Relaxed structures from a DFT study of GaMe3 adsorbed on amorphous InGaZnO4 with 6.9 OH per nm²

They can include metastable forms and reference structures, such as a clean host or a free molecule. Learned potentials proposed many of the starting structures, and made any amorphous part.

A slab (C3Ga13H23In12O55Zn12), relaxed in r2SCAN+rVV10 with the first 49 atoms held:
118
Lattice="10.829 0 0 0.3179 10.7511 0 0 0 33" pbc="T T F"
H 6.159 1.301 5.038
H 9.985 6.903 5
O 6.706 1.677 5.732
H 1.831 8.44 5.737
O 10.09 6.826 5.95
H 6.772 5.285 6.134
O 8.868 9.608 6.05
O 2.513 8.651 6.381
H 3.297 10.146 6.561
Zn 3.717 7.121 6.902
Zn 6.086 3.032 7.03
O 6.423 4.947 6.963
O 2.601 5.678 7.016
In 7.698 0.346 7.124
Zn 0.766 6.134 7.088
Ga 9.493 8.29 7.071
O 3.888 10.652 7.162
O 5.386 7.717 7.442
O 4.489 2.702 8.114
O 0.259 7.92 8.051
O 1.716 3.176 8.243
Zn 1.709 9.127 8.236
Ga 4.83 9.322 8.173
O 7.258 2.042 8.269
In 2.622 1.39 8.402
H 9.552 5.044 8.396
O 10.501 5.272 8.447
O 8.415 7.617 8.45
O 6.345 10.305 8.376
In 3.377 4.463 8.578
In 6.727 6.307 8.645
O 9.246 10.389 8.787
O 0.994 0.127 8.881
O 3.435 8.629 9.243
In 5.629 1.426 9.6
O 8.09 4.944 9.619
O 4.987 5.459 9.582
Ga 10.218 0.599 9.681
O 9.913 2.411 9.734
Zn 8.079 2.971 9.749
In 10.23 7.105 9.838
In 7.68 9.351 9.783
In 0.573 3.853 9.89
O 3.678 0.929 10.12
O 2.184 5.177 10.183
Zn 4.381 7.154 10.381
O 6.287 7.765 10.385
O 6.467 2.804 10.964
Zn 2.419 8.977 10.968
O 0.567 8.504 10.88
O 6.591 0.077 10.973
O 1.536 2.355 11.113
O 10.398 5.539 11.213
Zn 5.67 4.574 11.292
Ga 8.676 4.978 11.435
O 8.771 8.324 11.429
O 9.959 0.349 11.521
Ga 2.89 1.193 11.861
O 3.295 7.315 11.902
Ga 7.127 7.547 12.088
Ga 10.278 9.342 12.072
O 8.904 3.298 12.194
O 7.182 5.717 12.217
In 2.303 5.424 12.28
O 3.04 10.108 12.329
In 10.757 2.182 12.45
In 6.53 1.261 12.596
O 4.253 4.596 12.652
O 4.449 1.649 12.858
Zn 4.09 8.608 13.146
O 5.994 8.493 13.182
O 1.634 1.348 13.459
O 0.965 4.057 13.523
Ga 4.712 3.234 13.763
O 10.81 9.638 13.813
O 1.34 6.572 13.85
O 6.586 2.939 14.021
Ga 8.388 3.342 13.994
O 7.404 0.049 14.09
Zn 1.897 10.303 14.18
H 1.88 7.259 14.297
O 9.72 2.103 14.436
O 8.384 7.909 14.355
O 9.104 4.921 14.541
Ga 7.04 9.17 14.543
Zn 9.219 0.307 14.741
O 2.902 8.682 14.73
Ga 0.22 5.325 14.761
In 1.503 2.556 15.116
O 3.591 3.149 15.246
Zn 10.327 8.417 15.201
Ga 8.512 6.412 15.424
H 3.347 8.736 15.582
O 10.303 6.688 15.917
O 1.417 0.651 16.006
H 3.996 3.377 16.099
O 6.159 8.914 16.122
O 0.853 4.218 16.216
O 9.951 10.009 16.335
H 0.659 0.402 16.551
O 7.096 6.305 16.554
H 6.648 7.175 16.617
H 5.848 3.378 16.706
H 6.101 9.684 16.693
H 0.207 4.151 16.934
H 8.942 3.668 17.097
H 9.329 9.928 17.061
H 4.688 4.59 17.361
C 5.524 3.922 17.599
C 8.854 4.267 18.011
H 9.605 5.064 18.003
Ga 7.036 5.067 18.201
H 5.191 3.201 18.348
H 9.072 3.61 18.858
H 5.824 6.968 19.444
C 6.728 6.383 19.634
H 7.568 7.074 19.726
H 6.598 5.893 20.602

A slab (C3Ga13H23In12O55Zn12), relaxed in r2SCAN+rVV10 with the first 49 atoms held:
118
Lattice="10.829 0 0 0.3179 10.7511 0 0 0 33" pbc="T T F"
H 6.159 1.301 5.038
H 9.985 6.903 5
O 6.706 1.677 5.732
H 1.831 8.44 5.737
O 10.09 6.826 5.95
H 6.772 5.285 6.134
O 8.868 9.608 6.05
O 2.513 8.651 6.381
H 3.297 10.146 6.561
Zn 3.717 7.121 6.902
Zn 6.086 3.032 7.03
O 6.423 4.947 6.963
O 2.601 5.678 7.016
In 7.698 0.346 7.124
Zn 0.766 6.134 7.088
Ga 9.493 8.29 7.071
O 3.888 10.652 7.162
O 5.386 7.717 7.442
O 4.489 2.702 8.114
O 0.259 7.92 8.051
O 1.716 3.176 8.243
Zn 1.709 9.127 8.236
Ga 4.83 9.322 8.173
O 7.258 2.042 8.269
In 2.622 1.39 8.402
H 9.552 5.044 8.396
O 10.501 5.272 8.447
O 8.415 7.617 8.45
O 6.345 10.305 8.376
In 3.377 4.463 8.578
In 6.727 6.307 8.645
O 9.246 10.389 8.787
O 0.994 0.127 8.881
O 3.435 8.629 9.243
In 5.629 1.426 9.6
O 8.09 4.944 9.619
O 4.987 5.459 9.582
Ga 10.218 0.599 9.681
O 9.913 2.411 9.734
Zn 8.079 2.971 9.749
In 10.23 7.105 9.838
In 7.68 9.351 9.783
In 0.573 3.853 9.89
O 3.678 0.929 10.12
O 2.184 5.177 10.183
Zn 4.381 7.154 10.381
O 6.287 7.765 10.385
O 6.467 2.804 10.964
Zn 2.419 8.977 10.968
O 0.563 8.511 10.877
O 6.583 0.073 10.97
O 1.536 2.36 11.118
O 10.395 5.538 11.211
Zn 5.671 4.571 11.293
Ga 8.673 4.979 11.435
O 8.764 8.325 11.439
O 9.956 0.353 11.52
Ga 2.894 1.188 11.862
O 3.307 7.313 11.908
Ga 7.118 7.546 12.09
Ga 10.273 9.345 12.074
O 8.915 3.32 12.227
O 7.179 5.718 12.219
In 2.306 5.423 12.276
O 3.051 10.101 12.329
In 10.753 2.184 12.454
In 6.544 1.261 12.59
O 4.243 4.569 12.638
O 4.453 1.626 12.871
O 6.007 8.48 13.22
Zn 4.098 8.599 13.163
O 1.639 1.345 13.451
O 0.96 4.056 13.541
Ga 4.715 3.215 13.76
O 1.303 6.591 13.795
O 10.81 9.643 13.811
O 6.592 2.942 13.977
Ga 8.392 3.349 14.031
O 7.444 0.039 14.052
H 1.856 7.273 14.239
Zn 1.891 10.306 14.171
O 9.739 2.111 14.449
O 8.41 7.885 14.402
Ga 7.088 9.171 14.553
O 9.099 4.91 14.654
O 2.858 8.676 14.709
Zn 9.233 0.318 14.754
Ga 0.232 5.343 14.76
H 4.764 5.747 14.894
In 1.517 2.552 15.107
Zn 10.35 8.422 15.207
O 3.629 3.103 15.277
Ga 8.556 6.428 15.529
H 3.244 8.656 15.59
H 3.755 3.885 15.838
C 4.523 5.948 15.945
O 10.37 6.695 15.944
O 1.407 0.66 16.005
H 3.453 5.76 16.099
H 4.653 7.026 16.083
O 0.984 4.275 16.194
O 6.327 9.033 16.206
O 9.962 10.013 16.342
H 0.643 0.414 16.544
H 6.246 2.754 16.577
H 7.753 3.657 16.746
H 6.173 9.868 16.654
O 7.305 6.527 16.846
H 6.924 7.434 16.825
H 0.544 4.339 17.047
H 9.313 9.92 17.044
C 6.758 3.503 17.183
Ga 5.786 5.23 17.339
H 6.919 3.087 18.181
C 5.33 5.867 19.148
H 5.039 6.921 19.139
H 4.491 5.302 19.564
H 6.172 5.755 19.834

A slab (C3Ga13H23In12O55Zn12), relaxed in r2SCAN+rVV10 with the first 49 atoms held:
118
Lattice="10.829 0 0 0.3179 10.7511 0 0 0 33" pbc="T T F"
H 6.159 1.301 5.038
H 9.985 6.903 5
O 6.706 1.677 5.732
H 1.831 8.44 5.737
O 10.09 6.826 5.95
H 6.772 5.285 6.134
O 8.868 9.608 6.05
O 2.513 8.651 6.381
H 3.297 10.146 6.561
Zn 3.717 7.121 6.902
Zn 6.086 3.032 7.03
O 6.423 4.947 6.963
O 2.601 5.678 7.016
In 7.698 0.346 7.124
Zn 0.766 6.134 7.088
Ga 9.493 8.29 7.071
O 3.888 10.652 7.162
O 5.386 7.717 7.442
O 4.489 2.702 8.114
O 0.259 7.92 8.051
O 1.716 3.176 8.243
Zn 1.709 9.127 8.236
Ga 4.83 9.322 8.173
O 7.258 2.042 8.269
In 2.622 1.39 8.402
H 9.552 5.044 8.396
O 10.501 5.272 8.447
O 8.415 7.617 8.45
O 6.345 10.305 8.376
In 3.377 4.463 8.578
In 6.727 6.307 8.645
O 9.246 10.389 8.787
O 0.994 0.127 8.881
O 3.435 8.629 9.243
In 5.629 1.426 9.6
O 8.09 4.944 9.619
O 4.987 5.459 9.582
Ga 10.218 0.599 9.681
O 9.913 2.411 9.734
Zn 8.079 2.971 9.749
In 10.23 7.105 9.838
In 7.68 9.351 9.783
In 0.573 3.853 9.89
O 3.678 0.929 10.12
O 2.184 5.177 10.183
Zn 4.381 7.154 10.381
O 6.287 7.765 10.385
O 6.467 2.804 10.964
Zn 2.419 8.977 10.968
O 0.551 8.517 10.886
O 6.586 0.073 10.982
O 1.536 2.349 11.11
O 10.398 5.537 11.201
Zn 5.676 4.568 11.281
Ga 8.681 4.98 11.437
O 9.959 0.343 11.525
O 8.744 8.315 11.493
Ga 2.895 1.188 11.87
O 3.318 7.325 11.906
Ga 7.081 7.524 12.057
Ga 10.268 9.341 12.1
O 8.906 3.306 12.197
O 7.177 5.707 12.209
In 2.323 5.428 12.267
O 3.063 10.103 12.325
In 10.748 2.187 12.447
In 6.544 1.264 12.609
O 4.269 4.604 12.64
O 4.452 1.656 12.894
O 6.012 8.408 13.239
Zn 4.085 8.609 13.191
O 1.618 1.33 13.446
O 0.991 4.057 13.505
O 1.269 6.611 13.715
Ga 4.746 3.258 13.765
O 10.717 9.609 13.865
O 6.616 2.949 14.006
Ga 8.412 3.41 14.012
O 7.391 0.005 14.094
H 1.773 7.336 14.155
Zn 1.824 10.306 14.188
O 9.716 2.13 14.438
O 9.14 5.022 14.474
Ga 6.949 9.182 14.626
Ga 0.229 5.379 14.693
O 2.759 8.657 14.664
Zn 9.19 0.337 14.761
In 1.537 2.58 15.081
H 5.329 6.387 15.117
O 8.225 7.968 15.064
O 3.638 3.214 15.273
Zn 10.23 8.473 15.382
H 3.071 8.635 15.577
H 3.665 6.291 15.721
Ga 8.586 6.287 15.745
H 3.683 4.051 15.76
O 5.59 9.403 15.875
O 1.442 0.698 16
C 4.715 6.364 16.024
O 10.416 6.689 15.958
O 0.977 4.303 16.139
H 5.428 10.306 16.165
O 10.025 10.155 16.41
H 0.678 0.46 16.546
H 4.999 5.463 16.577
O 7.635 5.378 16.943
H 0.539 4.391 16.99
H 9.409 10.113 17.146
Ga 4.944 7.955 17.222
H 7.082 5.949 17.485
H 3.083 9.794 17.491
H 2.357 8.185 17.562
C 3.239 8.77 17.844
H 7.441 8.069 17.983
C 6.471 8.042 18.488
H 3.252 8.812 18.936
H 6.385 8.961 19.074
H 6.493 7.217 19.206

A slab (C3Ga13H23In12O55Zn12), relaxed in r2SCAN+rVV10 with the first 49 atoms held:
118
Lattice="10.829 0 0 0.3179 10.7511 0 0 0 33" pbc="T T F"
H 6.159 1.301 5.038
H 9.985 6.903 5
O 6.706 1.677 5.732
H 1.831 8.44 5.737
O 10.09 6.826 5.95
H 6.772 5.285 6.134
O 8.868 9.608 6.05
O 2.513 8.651 6.381
H 3.297 10.146 6.561
Zn 3.717 7.121 6.902
Zn 6.086 3.032 7.03
O 6.423 4.947 6.963
O 2.601 5.678 7.016
In 7.698 0.346 7.124
Zn 0.766 6.134 7.088
Ga 9.493 8.29 7.071
O 3.888 10.652 7.162
O 5.386 7.717 7.442
O 4.489 2.702 8.114
O 0.259 7.92 8.051
O 1.716 3.176 8.243
Zn 1.709 9.127 8.236
Ga 4.83 9.322 8.173
O 7.258 2.042 8.269
In 2.622 1.39 8.402
H 9.552 5.044 8.396
O 10.501 5.272 8.447
O 8.415 7.617 8.45
O 6.345 10.305 8.376
In 3.377 4.463 8.578
In 6.727 6.307 8.645
O 9.246 10.389 8.787
O 0.994 0.127 8.881
O 3.435 8.629 9.243
In 5.629 1.426 9.6
O 8.09 4.944 9.619
O 4.987 5.459 9.582
Ga 10.218 0.599 9.681
O 9.913 2.411 9.734
Zn 8.079 2.971 9.749
In 10.23 7.105 9.838
In 7.68 9.351 9.783
In 0.573 3.853 9.89
O 3.678 0.929 10.12
O 2.184 5.177 10.183
Zn 4.381 7.154 10.381
O 6.287 7.765 10.385
O 6.467 2.804 10.964
Zn 2.419 8.977 10.968
O 0.569 8.5 10.885
O 6.59 0.077 10.975
O 1.538 2.357 11.113
O 10.396 5.534 11.212
Zn 5.673 4.576 11.295
Ga 8.677 4.969 11.442
O 8.773 8.324 11.428
O 9.963 0.343 11.521
Ga 2.893 1.193 11.862
O 3.299 7.316 11.904
Ga 7.129 7.548 12.084
Ga 10.281 9.338 12.08
O 8.902 3.286 12.199
O 7.183 5.72 12.216
In 2.304 5.429 12.277
O 3.043 10.108 12.327
In 10.755 2.176 12.443
In 6.536 1.27 12.592
O 4.256 4.605 12.66
O 4.449 1.651 12.868
Zn 4.095 8.613 13.146
O 5.999 8.499 13.177
O 1.638 1.345 13.453
O 0.976 4.065 13.525
Ga 4.719 3.238 13.765
O 1.312 6.601 13.824
O 10.81 9.637 13.823
O 6.592 2.951 13.996
Ga 8.4 3.335 14.013
O 7.412 0.063 14.092
Zn 1.895 10.303 14.179
H 1.861 7.277 14.278
O 8.392 7.927 14.348
O 9.749 2.107 14.435
O 9.119 4.941 14.484
Ga 7.044 9.185 14.534
Ga 0.213 5.346 14.739
O 2.902 8.683 14.728
Zn 9.224 0.321 14.758
In 1.511 2.562 15.1
Zn 10.312 8.418 15.216
O 3.62 3.126 15.268
Ga 8.493 6.408 15.386
H 3.349 8.737 15.58
O 10.276 6.678 15.927
O 1.417 0.669 16.007
H 3.818 3.72 16.008
O 6.148 8.914 16.103
O 0.927 4.272 16.178
O 9.957 10.015 16.344
H 7.25 2.913 16.427
O 7.015 6.264 16.429
H 0.651 0.424 16.544
H 6.593 7.145 16.522
H 6.106 9.673 16.69
H 8.773 3.698 16.92
H 4.4 5.244 16.926
H 0.486 4.333 17.03
H 9.342 9.951 17.078
C 7.773 3.402 17.256
H 4.432 3.711 17.857
C 4.739 4.762 17.852
H 7.919 2.647 18.035
Ga 6.719 4.934 17.977
H 4.209 5.256 18.669
H 8.546 6.19 19.294
C 7.496 5.95 19.479
H 6.959 6.888 19.642
H 7.448 5.383 20.411

A slab (C3Ga13H23In12O55Zn12), relaxed in r2SCAN+rVV10 with the first 49 atoms held:
118
Lattice="10.829 0 0 0.3179 10.7511 0 0 0 33" pbc="T T F"
H 6.159 1.301 5.038
H 9.985 6.903 5
O 6.706 1.677 5.732
H 1.831 8.44 5.737
O 10.09 6.826 5.95
H 6.772 5.285 6.134
O 8.868 9.608 6.05
O 2.513 8.651 6.381
H 3.297 10.146 6.561
Zn 3.717 7.121 6.902
Zn 6.086 3.032 7.03
O 6.423 4.947 6.963
O 2.601 5.678 7.016
In 7.698 0.346 7.124
Zn 0.766 6.134 7.088
Ga 9.493 8.29 7.071
O 3.888 10.652 7.162
O 5.386 7.717 7.442
O 4.489 2.702 8.114
O 0.259 7.92 8.051
O 1.716 3.176 8.243
Zn 1.709 9.127 8.236
Ga 4.83 9.322 8.173
O 7.258 2.042 8.269
In 2.622 1.39 8.402
H 9.552 5.044 8.396
O 10.501 5.272 8.447
O 8.415 7.617 8.45
O 6.345 10.305 8.376
In 3.377 4.463 8.578
In 6.727 6.307 8.645
O 9.246 10.389 8.787
O 0.994 0.127 8.881
O 3.435 8.629 9.243
In 5.629 1.426 9.6
O 8.09 4.944 9.619
O 4.987 5.459 9.582
Ga 10.218 0.599 9.681
O 9.913 2.411 9.734
Zn 8.079 2.971 9.749
In 10.23 7.105 9.838
In 7.68 9.351 9.783
In 0.573 3.853 9.89
O 3.678 0.929 10.12
O 2.184 5.177 10.183
Zn 4.381 7.154 10.381
O 6.287 7.765 10.385
O 6.467 2.804 10.964
Zn 2.419 8.977 10.968
O 0.552 8.544 10.838
O 6.56 0.062 10.977
O 1.539 2.413 11.186
O 10.391 5.514 11.191
Zn 5.658 4.549 11.259
Ga 8.671 4.967 11.421
O 9.976 0.31 11.53
O 8.764 8.3 11.471
Ga 2.916 1.23 11.902
O 3.32 7.343 11.912
Ga 7.102 7.537 12.054
Ga 10.294 9.298 12.122
O 8.969 3.315 12.209
In 2.331 5.462 12.25
O 7.174 5.71 12.18
O 3.042 10.142 12.314
In 10.742 2.096 12.468
In 6.476 1.195 12.637
O 4.279 4.649 12.646
O 4.439 1.765 12.926
O 5.994 8.388 13.22
Zn 4.086 8.662 13.179
O 0.91 6.775 13.294
O 1.622 1.356 13.511
O 1.062 4.177 13.687
Ga 4.857 3.383 13.844
H 1.414 7.391 13.86
O 10.717 9.53 13.902
O 6.665 2.822 14.023
Ga 8.424 3.347 13.996
H 5.804 5.864 14.018
O 7.756 10.659 14.021
Zn 1.81 10.31 14.257
Ga 10.829 5.512 14.409
O 9.719 2.08 14.454
O 9.01 5.016 14.53
Ga 6.948 9.128 14.638
O 2.817 8.684 14.674
Zn 9.205 0.26 14.756
O 6.016 5.455 14.866
O 8.188 7.76 14.85
In 1.596 2.635 15.136
O 3.681 3.277 15.316
Zn 10.047 8.28 15.381
Ga 7.666 6.063 15.495
H 3.28 8.699 15.52
H 3.293 6.093 15.778
H 3.786 4.061 15.874
O 10.892 6.63 15.883
O 1.421 0.715 16.026
O 5.722 9.348 15.956
H 5.62 10.271 16.203
O 9.822 9.959 16.401
O 0.795 3.989 16.583
H 0.741 0.506 16.675
C 3.055 6.121 16.845
H 10.828 3.635 16.995
H 9.128 9.948 17.066
Ga 1.151 5.869 17.246
H 3.398 7.093 17.209
H 3.668 5.38 17.371
C 7.777 5.807 17.422
H 7.841 4.745 17.672
H 8.65 6.311 17.833
H 6.879 6.211 17.89
C 0.322 5.985 19.013
H 10.327 5.28 19.131
H 10.754 6.987 19.187
H 1.06 5.778 19.79
